Relaxed point defects in NbB3 (C2/c)

Each is one defect in a periodic cell, named by the atoms that it adds and removes. Nearby atoms may have rearranged, and its site needn't be the most stable one. Unless it was free, the lattice is the bulk crystal's, which may come from another functional.

One Nb vacancy (B96Nb31), relaxed in r2SCAN:
127
Lattice="5.3466 -6.1563 -0.0017 10.6932 0 -0.0035 20.3921 0 16.8049" pbc="T T T"
B 6.853 -5.97 0.847
B 8.607 -6.017 0.845
B 12.196 -5.968 0.842
B 13.948 -6.021 0.846
B 5.929 -4.482 0.846
B 11.282 -4.476 0.846
B 9.528 -4.429 0.84
B 14.871 -4.429 0.841
B 6.852 -2.891 0.844
B 8.603 -2.943 0.848
B 12.197 -2.892 0.846
B 13.948 -2.94 0.845
B 4.178 -1.353 0.843
B 5.929 -1.404 0.845
B 9.525 -1.354 0.842
B 11.278 -1.404 0.847
Nb 10.448 -6.02 2.539
Nb 15.794 -6.021 2.549
Nb 15.804 -2.955 2.544
Nb 10.446 -2.932 2.549
Nb 13.123 -1.404 2.549
Nb 7.769 -4.483 2.552
Nb 13.117 -4.482 2.551
Nb 7.775 -1.405 2.553
B 12.234 -6.024 4.202
B 19.349 -6.022 4.196
B 9.547 -4.485 4.197
B 11.336 -4.483 4.199
B 16.67 -4.509 4.249
B 14.013 -2.954 4.192
B 17.567 -2.955 4.196
B 8.664 -2.935 4.199
B 12.221 -2.936 4.199
B 14.894 -1.407 4.197
B 16.683 -1.408 4.194
B 14.043 -6.022 4.252
B 17.537 -6.022 4.253
B 14.918 -4.515 4.256
B 9.565 -1.383 4.25
B 11.317 -1.375 4.256
Nb 13.12 -4.488 5.849
Nb 21.132 -6.027 5.852
Nb 18.448 -4.485 5.867
Nb 10.434 -2.952 5.854
Nb 15.778 -2.944 5.859
Nb 13.097 -1.404 5.857
Nb 18.466 -1.404 5.859
B 17.649 -6.023 7.539
B 24.77 -5.99 7.504
B 14.967 -4.496 7.521
B 16.72 -4.426 7.541
B 20.313 -1.366 7.508
B 11.361 -1.349 7.53
B 19.397 -5.967 7.557
B 23.011 -6.024 7.566
B 20.317 -4.477 7.573
B 22.07 -4.433 7.56
B 12.294 -2.936 7.551
B 14.05 -2.904 7.564
B 17.642 -2.935 7.553
B 19.396 -2.869 7.579
B 14.97 -1.402 7.572
B 16.722 -1.349 7.563
B 16.099 -4.764 9.198
B 19.713 -4.805 9.24
B 25.05 -4.804 9.224
B 21.462 -4.75 9.229
B 17.033 -3.284 9.21
B 22.384 -3.255 9.217
B 18.79 -3.217 9.245
B 24.137 -3.217 9.229
B 14.361 -1.723 9.241
B 16.11 -1.678 9.235
B 19.709 -1.735 9.208
B 21.457 -1.679 9.229
B 11.673 -0.191 9.194
B 17.037 -0.194 9.232
B 13.421 -0.13 9.214
B 18.783 -0.137 9.21
Nb 17.966 -4.751 10.938
Nb 23.324 -4.748 10.931
Nb 20.655 -3.211 10.934
Nb 25.999 -3.214 10.942
Nb 17.973 -1.674 10.938
Nb 23.316 -1.668 10.941
Nb 15.3 -0.13 10.947
Nb 20.653 -0.133 10.925
B 19.745 -4.751 12.598
B 21.534 -4.751 12.598
B 25.094 -4.753 12.593
B 26.878 -4.752 12.593
B 18.861 -3.213 12.595
B 22.42 -3.212 12.596
B 24.206 -3.212 12.592
B 27.767 -3.214 12.597
B 19.748 -1.673 12.595
B 21.532 -1.671 12.597
B 25.093 -1.676 12.597
B 26.88 -1.674 12.596
B 17.074 -0.134 12.6
B 18.863 -0.133 12.591
B 22.419 -0.135 12.596
B 24.205 -0.134 12.596
Nb 23.31 -4.754 14.257
Nb 28.655 -4.755 14.253
Nb 20.632 -3.21 14.258
Nb 25.977 -3.216 14.255
Nb 23.306 -1.675 14.254
Nb 28.656 -1.674 14.252
Nb 20.635 -0.136 14.259
Nb 25.98 -0.137 14.256
B 25.158 -4.755 15.964
B 26.909 -4.807 15.968
B 30.502 -4.755 15.96
B 32.253 -4.806 15.963
B 24.235 -3.273 15.971
B 29.581 -3.269 15.966
B 22.484 -3.216 15.965
B 27.832 -3.215 15.962
B 21.562 -1.73 15.97
B 25.158 -1.679 15.965
B 26.909 -1.73 15.964
B 30.504 -1.676 15.964
B 24.236 -0.193 15.966
B 29.581 -0.19 15.967
B 22.486 -0.136 15.968
B 27.833 -0.136 15.966
